Relaxed structures from a DFT study of interstitial As at the Σ19 (331)[1-10] symmetric tilt grain boundary in diamond-cubic Si

They can include metastable forms and reference structures, such as a clean host or a free molecule. Learned potentials proposed many of the starting structures, and made any amorphous part.

A periodic cell (AsSi156, net moment 1 μB), relaxed in r2SCAN:
157
Lattice="5.7745 8.3901 0 -5.7745 8.3901 0 0 0 32.5489" pbc="T T T"
Si -0.002 4.554 0.002
Si -1.927 5.887 0.002
Si 1.923 5.886 0.002
Si -1.926 12.944 0.002
Si 1.922 12.944 0.002
Si -0.002 14.278 0.002
Si -3.852 8.785 1.188
Si -0.001 8.785 1.19
Si 3.848 8.784 1.188
Si -1.927 7.514 1.649
Si 1.924 7.513 1.65
Si -0.001 15.904 1.651
Si -0.002 3.554 2.188
Si -1.926 11.947 2.197
Si 1.923 11.947 2.197
Si -3.852 10.65 2.589
Si -0.001 10.649 2.594
Si 3.848 10.649 2.588
Si -1.927 6.579 3.74
Si 1.923 6.578 3.741
Si -0.001 14.969 3.744
Si -0.002 5.243 3.876
Si -1.926 13.634 3.896
Si 1.923 13.634 3.896
Si -3.852 9.738 4.796
Si -0.001 9.738 4.805
Si 3.848 9.736 4.795
Si -0.001 0.03 5.174
Si -1.929 8.422 5.168
Si 1.925 8.42 5.17
Si -0.003 4.365 6.059
Si -1.925 12.762 6.091
Si 1.923 12.762 6.09
Si -1.926 3.059 6.416
Si 1.922 3.063 6.416
Si -0.001 11.452 6.43
Si -1.93 7.522 7.325
Si 1.926 7.518 7.326
Si 0 15.911 7.333
Si -3.851 6.186 7.618
Si -0.004 6.186 7.562
Si 3.851 6.186 7.619
Si -3.854 10.579 8.61
Si 0 10.577 8.628
Si 3.85 10.572 8.609
Si 0 0.853 8.911
Si -1.93 9.249 8.901
Si 1.926 9.243 8.903
Si -0.007 5.292 9.732
Si -1.924 13.701 9.816
Si 1.926 13.703 9.815
Si -1.925 3.994 10.128
Si 1.918 4.006 10.128
Si 0.003 12.391 10.158
Si 1.929 8.34 11.062
Si -1.934 8.353 11.06
Si 0.004 16.736 11.074
Si -0.009 7.017 11.316
Si -3.848 7.024 11.446
Si 3.855 7.024 11.444
Si -1.919 3.126 12.324
Si 1.914 3.147 12.325
Si 0.005 11.523 12.359
Si 0.003 1.791 12.514
Si -1.94 10.212 12.482
Si 1.933 10.185 12.496
Si 0.007 6.083 13.497
Si -3.832 6.116 13.663
Si 3.862 6.112 13.658
Si -1.925 4.794 14.047
Si 1.929 4.825 14.041
Si 0.015 13.209 14.066
Si 0.02 0.861 14.619
Si -1.968 9.314 14.591
Si 1.983 9.258 14.601
Si -0.013 8.07 14.749
Si -3.832 7.969 15.088
Si 3.88 7.961 15.086
Si 0.001 2.483 16.276
Si -1.935 3.797 16.276
Si 1.889 3.878 16.276
As -0.427 6.352 16.275
Si -1.948 10.915 16.276
Si 1.908 10.86 16.276
Si -0.002 12.215 16.276
Si -3.83 7.969 17.465
Si 3.881 7.961 17.467
Si -0.009 8.068 17.803
Si 0.022 0.861 17.934
Si -1.965 9.312 17.96
Si 1.985 9.258 17.952
Si -1.924 4.794 18.507
Si 1.929 4.825 18.512
Si 0.015 13.208 18.487
Si -3.832 6.116 18.89
Si 3.862 6.112 18.895
Si 0.007 6.083 19.058
Si 0.004 1.791 20.039
Si -1.94 10.211 20.07
Si 1.933 10.185 20.057
Si -1.919 3.126 20.229
Si 1.914 3.147 20.227
Si 0.005 11.523 20.193
Si -3.848 7.024 21.107
Si 3.855 7.024 21.109
Si -0.009 7.017 21.237
Si 1.929 8.34 21.491
Si -1.934 8.353 21.492
Si 0.004 16.736 21.479
Si -1.924 3.994 22.425
Si 1.918 4.006 22.425
Si 0.003 12.39 22.394
Si -1.923 13.701 22.736
Si 1.927 13.702 22.737
Si -0.006 5.291 22.822
Si 0 0.853 23.641
Si 1.926 9.243 23.65
Si -1.93 9.249 23.652
Si -3.853 10.578 23.942
Si 0 10.577 23.925
Si 3.85 10.571 23.944
Si -3.851 6.186 24.935
Si 3.851 6.186 24.934
Si -0.004 6.185 24.991
Si -1.93 7.522 25.228
Si 1.926 7.518 25.227
Si 0 15.911 25.219
Si -1.926 3.059 26.137
Si 1.922 3.062 26.136
Si -0.001 11.452 26.123
Si -0.003 4.365 26.494
Si -1.925 12.762 26.462
Si 1.924 12.762 26.462
Si -0.001 0.03 27.378
Si -1.929 8.422 27.384
Si 1.925 8.42 27.383
Si -0.001 9.738 27.748
Si -3.852 9.738 27.757
Si 3.849 9.736 27.758
Si -0.002 5.242 28.677
Si -1.926 13.634 28.656
Si 1.923 13.634 28.657
Si -1.927 6.579 28.812
Si 1.923 6.578 28.812
Si -0.001 14.969 28.809
Si -3.852 10.65 29.964
Si -0.001 10.648 29.958
Si 3.848 10.649 29.964
Si -0.002 3.554 30.365
Si -1.926 11.947 30.355
Si 1.923 11.947 30.355
Si -1.927 7.514 30.903
Si 1.924 7.513 30.903
Si -0.001 15.904 30.901
Si -3.852 8.785 31.364
Si -0.001 8.785 31.363
Si 3.848 8.784 31.364

A periodic cell (AsSi156, net moment 1 μB), relaxed in r2SCAN:
157
Lattice="5.7745 8.3901 0 -5.7745 8.3901 0 0 0 32.5489" pbc="T T T"
Si -0.003 4.555 0.003
Si -1.928 5.886 0.003
Si 1.923 5.886 0.003
Si -1.926 12.946 0.003
Si 1.921 12.946 0.003
Si -0.002 14.28 0.003
Si -3.852 8.784 1.188
Si -0.002 8.784 1.19
Si 3.848 8.784 1.188
Si -1.929 7.515 1.647
Si 1.924 7.515 1.647
Si -0.002 15.905 1.651
Si -0.002 3.551 2.174
Si -1.926 11.947 2.194
Si 1.921 11.947 2.194
Si -0.002 10.649 2.59
Si -3.852 10.651 2.581
Si 3.848 10.651 2.581
Si -1.927 6.576 3.733
Si 1.923 6.576 3.733
Si -0.002 14.969 3.74
Si -0.002 5.24 3.847
Si -1.926 13.634 3.889
Si 1.922 13.634 3.889
Si -3.852 9.736 4.784
Si -0.002 9.737 4.796
Si 3.848 9.736 4.783
Si -0.002 0.032 5.167
Si -1.93 8.421 5.155
Si 1.927 8.421 5.155
Si -0.002 4.356 6.015
Si -1.926 12.762 6.081
Si 1.922 12.762 6.081
Si -1.925 3.062 6.399
Si 1.922 3.062 6.399
Si -0.002 11.452 6.42
Si -1.93 7.518 7.306
Si 1.927 7.518 7.306
Si -0.002 15.912 7.324
Si -0.002 6.178 7.496
Si -3.853 6.187 7.606
Si 3.85 6.187 7.606
Si -3.852 10.575 8.59
Si -0.002 10.578 8.615
Si 3.849 10.575 8.59
Si -0.001 0.856 8.9
Si -1.932 9.247 8.879
Si 1.929 9.247 8.88
Si -0.001 5.274 9.641
Si -1.925 13.703 9.803
Si 1.923 13.703 9.803
Si -1.921 4.002 10.104
Si 1.918 4.002 10.104
Si -0.001 12.391 10.147
Si -1.931 8.347 11.032
Si 1.929 8.347 11.033
Si -0.001 16.741 11.064
Si -0.001 6.994 11.19
Si -3.852 7.029 11.43
Si 3.85 7.029 11.43
Si -1.917 3.143 12.306
Si 1.915 3.143 12.306
Si -0.001 11.524 12.349
Si -0.001 1.796 12.506
Si -1.941 10.198 12.472
Si 1.939 10.198 12.472
Si -0.001 6.09 13.325
Si -3.849 6.125 13.65
Si 3.847 6.125 13.65
Si -1.912 4.832 14.01
Si 1.91 4.833 14.01
Si -0.001 13.214 14.059
Si -0.001 0.88 14.62
Si -0.001 8.029 14.574
Si -1.97 9.294 14.582
Si 1.969 9.294 14.581
Si -3.856 7.979 15.083
Si 3.854 7.979 15.083
Si -0.001 2.51 16.277
Si -1.914 3.868 16.277
Si 1.911 3.868 16.277
As -0.002 6.495 16.278
Si -1.92 10.888 16.277
Si 1.918 10.888 16.277
Si -0.001 12.229 16.277
Si -3.856 7.979 17.472
Si 3.855 7.979 17.472
Si -0.001 0.88 17.934
Si 0 8.03 17.982
Si -1.97 9.294 17.973
Si 1.969 9.294 17.974
Si -1.912 4.832 18.545
Si 1.91 4.833 18.545
Si -0.001 13.213 18.496
Si -3.849 6.125 18.905
Si 3.847 6.125 18.905
Si -0.001 6.09 19.23
Si -0.001 1.796 20.049
Si -1.941 10.198 20.083
Si 1.939 10.199 20.083
Si -1.916 3.143 20.249
Si 1.915 3.143 20.249
Si -0.001 11.524 20.206
Si -3.852 7.029 21.125
Si 3.85 7.029 21.125
Si -0.001 6.994 21.365
Si -1.931 8.347 21.522
Si 1.929 8.347 21.522
Si -0.001 16.741 21.491
Si -0.001 12.391 22.407
Si -1.92 4.002 22.451
Si 1.918 4.002 22.451
Si -1.925 13.703 22.751
Si 1.923 13.703 22.751
Si -0.001 5.274 22.915
Si -0.001 0.856 23.655
Si -1.932 9.247 23.675
Si 1.929 9.247 23.675
Si -0.001 10.577 23.94
Si -3.852 10.574 23.964
Si 3.849 10.574 23.964
Si -3.853 6.187 24.949
Si 3.85 6.187 24.949
Si -0.001 6.178 25.059
Si -1.93 7.518 25.249
Si 1.927 7.518 25.249
Si -0.002 15.911 25.23
Si -0.002 11.452 26.135
Si -1.926 3.061 26.156
Si 1.922 3.062 26.155
Si -0.002 4.356 26.54
Si -1.926 12.762 26.474
Si 1.922 12.762 26.474
Si -0.002 0.031 27.388
Si -1.93 8.421 27.399
Si 1.927 8.421 27.399
Si -3.852 9.736 27.771
Si -0.002 9.737 27.758
Si 3.848 9.736 27.771
Si -0.002 5.24 28.707
Si -1.926 13.634 28.665
Si 1.922 13.634 28.665
Si -1.927 6.576 28.822
Si 1.923 6.576 28.822
Si -0.002 14.969 28.815
Si -0.002 10.649 29.965
Si -3.852 10.651 29.974
Si 3.848 10.651 29.974
Si -0.002 3.551 30.381
Si -1.926 11.947 30.361
Si 1.921 11.947 30.361
Si -1.929 7.515 30.908
Si 1.924 7.515 30.908
Si -0.002 15.905 30.904
Si -3.852 8.784 31.367
Si -0.002 8.784 31.365
Si 3.848 8.784 31.367

A periodic cell (Si156), relaxed in r2SCAN:
156
Lattice="5.7745 8.3901 0 -5.7745 8.3901 0 0 0 32.5489" pbc="T T T"
Si -0.002 4.553 0.003
Si -1.927 5.888 0.003
Si 1.923 5.889 0.003
Si -1.927 12.944 0.003
Si 1.923 12.944 0.003
Si -0.002 14.279 0.003
Si -3.851 8.788 1.192
Si -0.001 8.788 1.193
Si 3.848 8.788 1.192
Si -1.926 7.515 1.655
Si 1.923 7.515 1.655
Si -0.001 15.905 1.655
Si -0.002 3.559 2.205
Si -1.926 11.949 2.205
Si 1.923 11.949 2.205
Si -3.851 10.65 2.603
Si -0.001 10.65 2.603
Si 3.848 10.65 2.603
Si -1.926 6.584 3.752
Si 1.923 6.584 3.752
Si -0.002 14.974 3.752
Si -0.002 5.247 3.908
Si -1.927 13.637 3.907
Si 1.923 13.637 3.907
Si -3.851 9.741 4.817
Si -0.001 9.741 4.817
Si 3.848 9.741 4.817
Si -0.002 0.032 5.189
Si -1.926 8.422 5.189
Si 1.923 8.422 5.189
Si -0.002 4.377 6.106
Si -1.926 12.767 6.106
Si 1.923 12.767 6.106
Si -1.926 3.065 6.444
Si 1.923 3.065 6.444
Si -0.002 11.455 6.444
Si -1.926 7.523 7.351
Si 1.923 7.523 7.351
Si -0.002 15.913 7.351
Si -3.851 6.189 7.637
Si -0.002 6.189 7.637
Si 3.848 6.189 7.637
Si -3.851 10.581 8.643
Si -0.002 10.581 8.643
Si 3.848 10.581 8.643
Si -0.001 0.857 8.93
Si -1.926 9.247 8.93
Si 1.923 9.247 8.93
Si -0.001 5.315 9.836
Si -1.926 13.705 9.836
Si 1.923 13.705 9.836
Si -1.926 4.003 10.175
Si 1.923 4.003 10.175
Si -0.001 12.394 10.175
Si -1.926 8.349 11.091
Si 1.923 8.349 11.091
Si -0.002 16.739 11.091
Si -3.851 7.029 11.463
Si -0.002 7.029 11.463
Si 3.848 7.029 11.463
Si -1.926 3.133 12.373
Si 1.923 3.133 12.373
Si -0.001 11.523 12.373
Si -0.002 1.797 12.529
Si -1.926 10.187 12.528
Si 1.923 10.187 12.529
Si -3.851 6.12 13.678
Si -0.001 6.12 13.678
Si 3.848 6.12 13.678
Si -1.926 4.821 14.075
Si 1.923 4.821 14.075
Si -0.001 13.211 14.075
Si -0.002 0.865 14.626
Si -1.926 9.255 14.625
Si 1.923 9.255 14.626
Si -3.851 7.983 15.088
Si -0.002 7.983 15.088
Si 3.848 7.983 15.088
Si -0.001 2.491 16.277
Si -1.926 3.827 16.277
Si 1.924 3.827 16.277
Si -1.926 10.882 16.277
Si 1.924 10.882 16.277
Si -0.001 12.217 16.277
Si -3.851 7.982 17.467
Si -0.002 7.983 17.467
Si 3.848 7.983 17.467
Si -0.002 0.865 17.929
Si -1.926 9.255 17.929
Si 1.923 9.255 17.929
Si -1.926 4.821 18.48
Si 1.923 4.821 18.48
Si -0.001 13.211 18.48
Si -3.851 6.12 18.877
Si -0.001 6.12 18.877
Si 3.848 6.12 18.877
Si -0.001 1.796 20.026
Si -1.926 10.187 20.026
Si 1.923 10.187 20.026
Si -1.926 3.133 20.182
Si 1.923 3.133 20.182
Si -0.001 11.523 20.182
Si -3.851 7.029 21.091
Si -0.002 7.029 21.091
Si 3.848 7.029 21.091
Si -1.926 8.349 21.464
Si 1.923 8.349 21.464
Si -0.002 16.739 21.464
Si -1.926 4.003 22.38
Si 1.923 4.003 22.38
Si -0.001 12.394 22.38
Si -0.001 5.315 22.718
Si -1.926 13.705 22.718
Si 1.923 13.705 22.718
Si -0.001 0.857 23.625
Si -1.926 9.247 23.625
Si 1.923 9.247 23.625
Si -3.851 10.581 23.912
Si -0.002 10.581 23.912
Si 3.848 10.581 23.912
Si -3.851 6.189 24.918
Si -0.001 6.189 24.918
Si 3.848 6.189 24.918
Si -1.926 7.523 25.204
Si 1.923 7.523 25.204
Si -0.001 15.913 25.204
Si -1.926 3.065 26.111
Si 1.923 3.065 26.111
Si -0.001 11.455 26.111
Si -0.002 4.377 26.449
Si -1.926 12.767 26.449
Si 1.923 12.767 26.449
Si -0.001 0.032 27.366
Si -1.926 8.422 27.366
Si 1.923 8.422 27.366
Si -3.851 9.741 27.738
Si -0.001 9.741 27.738
Si 3.848 9.741 27.738
Si -0.002 5.247 28.647
Si -1.926 13.637 28.647
Si 1.923 13.637 28.647
Si -1.926 6.583 28.803
Si 1.923 6.584 28.803
Si -0.002 14.974 28.803
Si -3.851 10.65 29.952
Si -0.002 10.65 29.952
Si 3.848 10.65 29.952
Si -0.002 3.559 30.35
Si -1.926 11.949 30.35
Si 1.923 11.949 30.35
Si -1.926 7.515 30.9
Si 1.923 7.515 30.9
Si -0.001 15.905 30.9
Si -3.851 8.788 31.362
Si -0.001 8.788 31.362
Si 3.848 8.788 31.362
